Na5FCl4 (I4/mmm)

This crystal was derived from Ag5FBr4 (I4/mmm; itself a randomly generated crystal) by replacing Br by Cl, then replacing Ag by Na.

How was it computed?
Structure relaxed by r2SCAN in the program VASP. Also run on that structure: mBJ (VASP). Relaxed separately: PBEsol (Quantum ESPRESSO) and the machine-learned potential SevenNet-l3i5+D3(BJ).

Computing times, on virtual CPUs of a shared Intel Xeon server
Method | k-points | One run
r2SCAN (VASP) | 6×6×6 | not given
PBEsol (Quantum ESPRESSO) | 6×6×6 | 79 s on 8 CPUs
mBJ (VASP) | 6×6×6 | not given
SevenNet-l3i5+D3(BJ) | n/a | under 1 s on 1 CPU
One run is the wall time to compute the 10-atom cell from scratch, at fixed geometry with those k-points, plus any analysis of its bands, orbitals and charges, which differs between methods.

A machine-learned potential finds that this structure, once disturbed, distorts and gains at least 66 meV per atom.

Where are the atoms?
{"space_group": "I4/mmm (No. 139)", "abc_angstrom": [9.036, 9.036, 5.381], "angles": [90, 90, 90], "sites": [["F", "2b", 0, 0, 0.5], ["Cl", "8i", 0, 0.2926, 0], ["Na", "2a", 0, 0, 0], ["Na", "8j", 0.2254, 0.5, 0]]}

What is known of its stability?
At 0 K, SevenNet-l3i5+D3(BJ) finds it unstable, with imaginary vibration at the zone centre (down to 109i cm⁻¹).

What does the calculation predict?
Property | Method and value
Band gap (eV) | r2SCAN gives 5.04, mBJ gives 8.54, PBEsol gives 4.28
Formation energy (eV/atom) | r2SCAN gives −2.145, PBEsol gives −1.910, SevenNet-l3i5+D3(BJ) gives −2.017
Volume per atom (Å³) | r2SCAN gives 21.97, PBEsol gives 22.19, SevenNet-l3i5+D3(BJ) gives 21.95
Bulk modulus (GPa) | SevenNet-l3i5+D3(BJ) gives 26
Harmonic-mean electron mass (m_e) | r2SCAN gives 0.475
Harmonic-mean hole mass (m_e) | r2SCAN gives 2.02

In r2SCAN the gap is direct; the valence edge is mainly Cl p; the conduction edge is mainly Na s and Cl s.